Relaxed structures from a DFT study of the Ga vacancy at the Ga core of the 30° Shockley partial in GaAs (F-43m)

They can include metastable forms and reference structures, such as a clean host or a free molecule. Learned potentials proposed many of the starting structures, and made any amorphous part.

The defect in the perfect supercell (As288Ga287, charge +2, net moment 1 μB), relaxed in r2SCAN:
575
Lattice="20.8284 -19.6372 0 20.8284 19.6372 0 0 0 16.0337" pbc="T T T"
As 20.826 -17.181 0
Ga 23.143 -16.363 0
As 16.2 -13.91 -0.002
As 23.143 -13.907 0
Ga 18.515 -13.091 -0.001
Ga 25.461 -13.089 0
As 11.571 -10.637 -0.001
As 18.515 -10.635 -0.001
As 25.461 -10.634 -0.001
Ga 13.886 -9.819 -0.001
Ga 20.831 -9.816 0
As 13.886 -7.362 -0.001
As 20.832 -7.361 0
Ga 9.254 -6.546 -0.001
Ga 16.201 -6.544 -0.001
Ga 23.149 -6.542 0
As 9.255 -4.09 0
As 16.199 -4.088 0
As 23.144 -4.088 0
Ga 4.625 -3.272 -0.001
Ga 11.569 -3.272 -0.001
Ga 18.514 -3.269 0
As 4.625 -0.817 0
As 11.569 -0.815 0
As 18.513 -0.813 0
As 25.458 -0.818 -0.001
As 39.337 -0.819 -0.001
Ga -0.003 0 -0.001
Ga 6.941 0.001 0
Ga 13.883 0.003 -0.001
Ga 20.828 0.004 -0.001
As 6.941 2.457 0.001
As 13.883 2.46 0
As 20.826 2.459 0
As 27.77 2.453 -0.001
Ga 9.256 3.276 0
Ga 16.195 3.28 -0.001
Ga 23.141 3.275 -0.001
Ga 30.085 3.266 -0.001
Ga 37.028 3.269 -0.001
As 9.258 5.733 0.001
As 23.14 5.73 0
As 30.086 5.724 -0.001
Ga 25.454 6.547 -0.001
Ga 32.399 6.543 -0.001
Ga 18.509 6.553 -0.001
As 25.454 9.001 -0.001
Ga 27.768 9.817 -0.001
As 27.768 12.273 -0.001
As 23.137 15.548 -0.001
Ga 33.58 -6.563 1.935
Ga 19.671 -16.363 2.004
As 19.672 -13.907 2.004
As 26.613 -13.909 2.005
Ga 15.044 -13.093 2.003
Ga 21.988 -13.089 2.004
As 15.044 -10.636 2.003
As 21.988 -10.634 2.003
As 28.931 -10.633 2.004
Ga 10.413 -9.82 2.003
Ga 17.359 -9.817 2.004
Ga 24.305 -9.815 2.004
Ga 31.247 -9.808 1.994
As 10.413 -7.364 2.004
As 17.359 -7.361 2.004
As 24.312 -7.361 2
As 31.249 -7.355 1.994
Ga 12.727 -6.545 2.004
Ga 19.674 -6.542 2.004
Ga 26.634 -6.543 1.997
As 5.782 -4.091 2.004
As 12.727 -4.089 2.004
As 19.672 -4.086 2.005
As 26.62 -4.09 2.002
As 33.55 -4.099 1.993
Ga 8.097 -3.272 2.003
Ga 15.041 -3.27 2.004
Ga 21.987 -3.269 2.003
Ga 28.937 -3.279 1.996
Ga 35.862 -3.282 1.993
As 1.152 -0.817 2.004
As 8.097 -0.817 2.005
As 15.04 -0.814 2.004
As 21.985 -0.815 2.004
As 28.93 -0.823 2.001
As 35.869 -0.822 2.002
Ga 3.468 0.001 2.004
Ga 10.411 0.002 2.004
Ga 17.354 0.005 2.004
Ga 24.3 0.001 2.002
Ga 31.247 -0.02 1.996
Ga 38.181 -0.001 2.003
As 31.246 2.443 1.998
As 3.469 2.455 2.004
As 10.411 2.458 2.005
As 17.354 2.462 2.004
As 24.298 2.456 2.004
As 38.185 2.455 2.004
Ga 5.783 3.274 2.005
Ga 12.725 3.277 2.003
Ga 19.669 3.278 2.004
Ga 26.613 3.272 2.002
Ga 33.557 3.267 2.003
As 12.723 5.734 2.003
As 19.667 5.733 2.003
As 26.612 5.728 2.004
As 33.557 5.726 2.002
Ga 21.982 6.549 2.004
Ga 28.927 6.542 2.003
Ga 8.099 6.55 2.004
Ga 15.031 6.562 1.994
As 15.03 9.023 1.992
As 21.98 9.004 2.003
As 28.927 8.999 2.003
Ga 17.345 9.827 1.998
Ga 24.295 9.82 2.003
As 17.33 12.278 1.99
As 24.293 12.274 2.003
Ga 19.651 13.097 1.992
Ga 26.609 13.092 2.003
As 19.662 15.549 2.001
Ga 21.979 16.366 2.002
Ga 20.824 -19.635 4.008
As 20.826 -17.181 4.008
Ga 23.141 -16.363 4.009
As 16.201 -13.907 4.007
As 23.142 -13.908 4.008
Ga 18.516 -13.089 4.008
Ga 25.457 -13.09 4.009
As 11.572 -10.637 4.007
As 18.517 -10.633 4.008
As 25.459 -10.636 4.009
Ga 13.887 -9.818 4.007
Ga 20.832 -9.815 4.008
Ga 27.774 -9.818 4.007
As 13.887 -7.362 4.008
As 20.835 -7.36 4.007
As 27.777 -7.364 4.008
Ga 9.253 -6.546 4.008
Ga 16.202 -6.543 4.008
Ga 23.152 -6.542 4.006
Ga 30.093 -6.547 4
As 9.254 -4.091 4.008
As 16.2 -4.087 4.009
As 23.146 -4.088 4.008
As 30.088 -4.092 4.006
As 37.022 -4.088 4.004
Ga 4.624 -3.272 4.007
Ga 11.568 -3.272 4.008
Ga 18.514 -3.268 4.008
Ga 25.462 -3.272 4.006
Ga 32.403 -3.28 3.999
As 4.624 -0.818 4.008
As 11.568 -0.816 4.009
As 18.512 -0.811 4.009
As 25.459 -0.818 4.007
As 32.402 -0.823 4.006
As 39.339 -0.817 4.007
Ga 6.939 0.001 4.008
Ga 13.882 0.003 4.008
Ga 20.828 0.004 4.008
Ga 27.774 -0.003 4.005
Ga 34.715 -0.003 4.005
As 6.94 2.455 4.009
As 13.881 2.46 4.008
As 20.826 2.459 4.009
As 27.772 2.452 4.006
As 34.715 2.454 4.007
Ga 9.254 3.275 4.009
Ga 16.193 3.282 4.005
Ga 23.141 3.276 4.008
Ga 30.087 3.264 4.005
Ga 37.028 3.274 4.007
As 9.255 5.73 4.009
As 16.192 5.741 4.004
As 23.14 5.73 4.008
As 30.088 5.722 4.005
Ga 25.454 6.546 4.008
Ga 32.401 6.543 4.007
Ga 11.568 6.551 4.008
Ga 18.507 6.552 4.005
As 11.567 9.005 4.005
As 18.506 9.007 4.006
As 25.453 9.001 4.008
Ga 13.88 9.826 4.003
Ga 20.821 9.824 4.005
Ga 27.768 9.816 4.008
As 13.88 12.277 3.995
As 20.812 12.277 4.003
As 27.766 12.272 4.008
Ga 16.19 13.094 4.001
Ga 23.132 13.095 4.004
As 23.136 15.548 4.007
Ga 18.507 16.365 4.006
Ga 19.67 -16.362 6.012
As 19.671 -13.907 6.012
As 26.613 -13.909 6.013
Ga 15.045 -13.09 6.011
Ga 21.986 -13.089 6.012
As 15.045 -10.634 6.012
As 21.987 -10.634 6.012
As 28.929 -10.635 6.013
Ga 10.414 -9.82 6.011
Ga 17.36 -9.815 6.012
Ga 24.303 -9.817 6.012
As 10.413 -7.364 6.012
As 17.362 -7.36 6.013
As 24.305 -7.363 6.013
As 31.241 -7.362 6.013
Ga 12.727 -6.545 6.011
Ga 19.678 -6.541 6.012
Ga 26.62 -6.544 6.012
Ga 33.552 -6.542 6.01
As 5.78 -4.091 6.012
As 12.726 -4.089 6.013
As 19.673 -4.086 6.013
As 26.617 -4.091 6.013
As 33.555 -4.09 6.012
Ga 8.096 -3.273 6.012
Ga 15.041 -3.27 6.012
Ga 21.989 -3.269 6.012
Ga 28.932 -3.275 6.011
Ga 35.87 -3.275 6.011
As 1.154 -0.816 6.012
As 8.096 -0.818 6.013
As 15.04 -0.813 6.013
As 21.986 -0.815 6.012
As 28.93 -0.82 6.012
As 35.87 -0.818 6.011
Ga 3.468 0.002 6.013
Ga 10.41 0.001 6.013
Ga 17.353 0.008 6.012
Ga 24.302 0.001 6.011
Ga 31.245 -0.005 6.011
Ga 38.183 0.001 6.011
As 3.469 2.456 6.013
As 10.411 2.456 6.013
As 17.351 2.466 6.013
As 24.3 2.455 6.012
As 31.245 2.451 6.011
As 38.185 2.456 6.012
Ga 5.783 3.274 6.013
Ga 12.723 3.276 6.013
Ga 19.667 3.279 6.012
Ga 26.615 3.271 6.011
Ga 33.559 3.272 6.011
As 12.723 5.731 6.013
As 19.665 5.734 6.012
As 26.614 5.726 6.011
As 33.559 5.728 6.011
Ga 8.099 6.548 6.013
Ga 28.929 6.539 6.011
Ga 15.035 6.552 6.012
Ga 21.98 6.55 6.011
As 15.037 9.007 6.013
As 21.978 9.005 6.012
As 28.928 8.996 6.012
Ga 10.416 9.82 6.012
Ga 17.349 9.824 6.011
Ga 24.294 9.821 6.011
As 17.349 12.277 6.012
As 24.287 12.275 6.011
Ga 19.663 13.097 6.011
Ga 26.606 13.092 6.011
As 19.666 15.55 6.012
Ga 21.98 16.367 6.012
Ga 20.825 -19.635 8.016
As 20.827 -17.18 8.016
Ga 23.141 -16.363 8.016
As 16.201 -13.907 8.016
As 23.142 -13.908 8.016
Ga 18.516 -13.089 8.016
Ga 25.457 -13.09 8.017
As 11.572 -10.637 8.016
As 18.517 -10.633 8.017
As 25.459 -10.635 8.017
Ga 13.887 -9.818 8.015
Ga 20.833 -9.815 8.016
Ga 27.775 -9.818 8.018
As 13.887 -7.362 8.016
As 20.836 -7.36 8.018
As 27.777 -7.363 8.018
Ga 9.253 -6.546 8.015
Ga 16.202 -6.543 8.015
Ga 23.153 -6.542 8.018
Ga 30.093 -6.546 8.022
As 9.254 -4.091 8.017
As 16.199 -4.087 8.017
As 23.146 -4.088 8.018
As 30.088 -4.092 8.018
As 37.023 -4.088 8.019
Ga 4.624 -3.272 8.017
Ga 11.568 -3.272 8.016
Ga 18.514 -3.268 8.016
Ga 25.462 -3.272 8.017
Ga 32.403 -3.278 8.022
As 4.625 -0.818 8.017
As 11.568 -0.816 8.017
As 18.512 -0.811 8.016
As 25.459 -0.818 8.017
As 32.402 -0.822 8.017
As 39.34 -0.816 8.016
Ga 6.939 0.001 8.017
Ga 13.882 0.003 8.017
Ga 20.828 0.004 8.016
Ga 27.774 -0.003 8.017
Ga 34.715 -0.002 8.017
As 6.94 2.456 8.017
As 13.881 2.46 8.018
As 20.826 2.459 8.016
As 27.772 2.453 8.017
As 34.715 2.455 8.015
Ga 9.254 3.275 8.017
Ga 16.193 3.282 8.019
Ga 23.141 3.275 8.015
Ga 30.088 3.264 8.017
Ga 37.029 3.274 8.015
As 9.255 5.73 8.018
As 16.192 5.741 8.022
As 23.14 5.73 8.015
As 30.088 5.722 8.018
Ga 25.455 6.546 8.015
Ga 32.401 6.543 8.015
Ga 11.568 6.551 8.018
Ga 18.507 6.552 8.018
As 11.568 9.005 8.02
As 18.506 9.007 8.018
As 25.453 9.001 8.015
Ga 13.88 9.826 8.021
Ga 20.821 9.824 8.017
Ga 27.768 9.816 8.014
As 13.881 12.278 8.028
As 20.814 12.277 8.02
As 27.766 12.272 8.015
Ga 16.191 13.095 8.02
Ga 23.132 13.095 8.018
As 23.137 15.548 8.017
Ga 18.508 16.366 8.017
Ga 19.672 -16.362 10.02
As 19.673 -13.907 10.02
As 26.614 -13.908 10.021
Ga 15.044 -13.092 10.019
Ga 21.989 -13.088 10.02
As 15.044 -10.635 10.021
As 21.989 -10.633 10.021
As 28.932 -10.633 10.023
Ga 10.413 -9.82 10.019
Ga 17.359 -9.816 10.02
Ga 24.307 -9.815 10.021
Ga 31.248 -9.808 10.03
As 10.412 -7.364 10.02
As 17.359 -7.361 10.021
As 24.313 -7.361 10.026
As 31.247 -7.355 10.031
Ga 12.727 -6.545 10.02
Ga 19.675 -6.541 10.02
Ga 26.635 -6.542 10.027
As 5.782 -4.091 10.021
As 12.726 -4.089 10.021
As 19.672 -4.086 10.021
As 26.62 -4.09 10.023
As 33.55 -4.095 10.031
Ga 8.096 -3.272 10.021
Ga 15.041 -3.27 10.021
Ga 21.987 -3.269 10.021
Ga 28.938 -3.278 10.027
Ga 35.863 -3.281 10.029
As 1.153 -0.817 10.021
As 8.097 -0.817 10.021
As 15.04 -0.814 10.021
As 21.985 -0.815 10.021
As 28.93 -0.822 10.023
As 35.87 -0.821 10.021
Ga 3.469 0.001 10.021
Ga 10.411 0.002 10.021
Ga 17.354 0.005 10.021
Ga 24.3 0.001 10.021
Ga 31.248 -0.019 10.026
Ga 38.182 0 10.02
As 31.246 2.444 10.025
As 3.47 2.456 10.021
As 10.412 2.458 10.022
As 17.354 2.462 10.022
As 24.299 2.456 10.02
As 38.185 2.456 10.02
Ga 5.784 3.275 10.021
Ga 12.725 3.278 10.022
Ga 19.669 3.278 10.02
Ga 26.613 3.272 10.02
Ga 33.558 3.268 10.019
As 12.723 5.735 10.024
As 19.668 5.733 10.021
As 26.613 5.728 10.02
As 33.558 5.726 10.021
Ga 21.982 6.549 10.019
Ga 28.927 6.543 10.019
Ga 8.099 6.55 10.021
Ga 15.032 6.561 10.03
As 15.031 9.023 10.033
As 21.981 9.003 10.021
As 28.927 8.999 10.02
Ga 17.345 9.827 10.025
Ga 24.295 9.82 10.019
As 17.332 12.278 10.032
As 24.293 12.274 10.02
Ga 19.652 13.097 10.029
Ga 26.609 13.092 10.019
As 19.664 15.549 10.023
Ga 21.98 16.366 10.021
Ga 33.575 -6.557 10.079
As 20.827 -17.181 12.025
Ga 23.144 -16.362 12.025
As 16.2 -13.91 12.024
As 23.144 -13.907 12.025
Ga 18.516 -13.091 12.024
Ga 25.462 -13.088 12.025
As 11.571 -10.637 12.024
As 18.516 -10.634 12.025
As 25.462 -10.633 12.026
Ga 13.886 -9.819 12.024
Ga 20.832 -9.816 12.024
Ga 27.781 -9.812 12.028
As 13.885 -7.362 12.024
As 20.832 -7.361 12.025
As 27.797 -7.361 12.036
Ga 9.254 -6.546 12.024
Ga 16.2 -6.544 12.024
Ga 23.149 -6.542 12.025
As 9.255 -4.09 12.025
As 16.199 -4.087 12.025
As 23.145 -4.088 12.025
As 30.099 -4.098 12.028
As 37.017 -4.094 12.035
Ga 4.625 -3.272 12.025
Ga 11.569 -3.272 12.025
Ga 18.513 -3.269 12.025
Ga 25.461 -3.273 12.027
As 4.626 -0.817 12.025
As 11.569 -0.815 12.026
As 18.512 -0.813 12.025
As 25.458 -0.818 12.025
As 32.406 -0.84 12.035
As 39.338 -0.819 12.024
Ga -0.002 0.001 12.025
Ga 6.941 0.001 12.025
Ga 13.883 0.003 12.025
Ga 20.828 0.004 12.024
Ga 27.774 -0.003 12.026
Ga 34.712 -0.01 12.027
As 6.942 2.458 12.025
As 13.883 2.46 12.026
As 20.826 2.459 12.025
As 27.77 2.453 12.025
As 34.714 2.452 12.025
Ga 9.256 3.276 12.026
Ga 16.195 3.28 12.026
Ga 23.141 3.275 12.024
Ga 30.085 3.267 12.024
Ga 37.029 3.269 12.024
As 9.258 5.734 12.026
As 16.195 5.738 12.028
As 23.14 5.73 12.024
As 30.086 5.725 12.024
Ga 25.454 6.547 12.024
Ga 32.399 6.543 12.023
Ga 11.569 6.558 12.028
Ga 18.509 6.553 12.025
As 11.573 9.014 12.035
As 18.507 9.007 12.027
As 25.454 9.002 12.024
Ga 20.821 9.822 12.024
Ga 27.768 9.817 12.024
Ga 13.872 9.887 12.041
As 20.819 12.276 12.026
As 27.768 12.273 12.024
Ga 16.129 13.083 12.041
Ga 23.135 13.094 12.024
As 23.138 15.548 12.025
Ga 18.502 16.363 12.026
Ga 30.142 -6.559 12.081
Ga 32.435 -3.319 12.084
As 13.797 12.335 12.165
Ga 19.669 -16.369 14.029
As 19.669 -13.911 14.029
As 26.62 -13.9 14.03
Ga 15.044 -13.093 14.028
Ga 21.987 -13.092 14.029
As 15.043 -10.635 14.028
As 21.987 -10.635 14.029
As 28.945 -10.616 14.03
Ga 10.413 -9.82 14.028
Ga 17.359 -9.817 14.028
Ga 24.305 -9.816 14.029
Ga 31.263 -9.741 14.03
As 10.412 -7.364 14.029
As 17.358 -7.361 14.029
As 24.306 -7.362 14.03
As 31.435 -7.294 14.029
Ga 12.727 -6.546 14.028
Ga 19.674 -6.542 14.029
Ga 26.627 -6.545 14.029
As 33.553 -4.3 14.03
As 5.782 -4.091 14.029
As 12.727 -4.089 14.029
As 19.671 -4.087 14.029
As 26.62 -4.09 14.03
Ga 8.097 -3.273 14.029
Ga 15.041 -3.271 14.029
Ga 21.987 -3.27 14.029
Ga 28.942 -3.283 14.029
Ga 35.799 -3.318 14.028
As 1.154 -0.815 14.029
As 8.097 -0.817 14.03
As 15.041 -0.814 14.03
As 21.985 -0.815 14.029
As 28.93 -0.823 14.029
As 35.857 -0.839 14.028
Ga 3.471 0.003 14.029
Ga 10.412 0.001 14.029
Ga 17.355 0.005 14.029
Ga 24.3 0.001 14.028
Ga 31.247 -0.012 14.029
Ga 38.176 -0.016 14.028
As 31.244 2.449 14.029
As 38.179 2.447 14.028
As 3.472 2.46 14.03
As 10.412 2.458 14.03
As 17.354 2.462 14.03
As 24.299 2.456 14.029
Ga 5.789 3.279 14.03
Ga 12.725 3.277 14.03
Ga 19.669 3.278 14.029
Ga 26.613 3.273 14.028
Ga 33.557 3.268 14.028
As 12.726 5.735 14.03
As 19.668 5.733 14.029
As 26.612 5.728 14.029
As 33.557 5.726 14.028
Ga 21.982 6.549 14.028
Ga 28.927 6.543 14.028
Ga 8.112 6.56 14.03
Ga 15.036 6.561 14.03
As 15.028 9.016 14.031
As 21.981 9.004 14.029
As 28.927 8.999 14.028
Ga 17.341 9.831 14.028
Ga 24.295 9.82 14.028
As 17.338 12.283 14.03
As 24.294 12.275 14.028
Ga 19.655 13.094 14.028
Ga 26.609 13.091 14.028
As 19.664 15.548 14.028
Ga 21.981 16.367 14.028
As 13.788 12.343 15.874
Ga 27.78 -9.813 16.031
As 27.796 -7.361 16.024
Ga 30.142 -6.561 15.976
As 30.099 -4.099 16.032
As 37.016 -4.096 16.023
Ga 25.461 -3.273 16.031
Ga 32.434 -3.32 15.973
As 32.406 -0.841 16.023
Ga 27.773 -0.003 16.03
Ga 34.711 -0.011 16.029
As 34.714 2.451 16.032
As 16.195 5.737 16.032
Ga 11.57 6.558 16.032
As 11.574 9.013 16.025
As 18.506 9.007 16.03
Ga 20.82 9.822 16.032
Ga 13.872 9.897 16.018
As 20.819 12.276 16.031
Ga 16.122 13.08 16.015
Ga 23.135 13.094 16.032
Ga 18.501 16.362 16.029
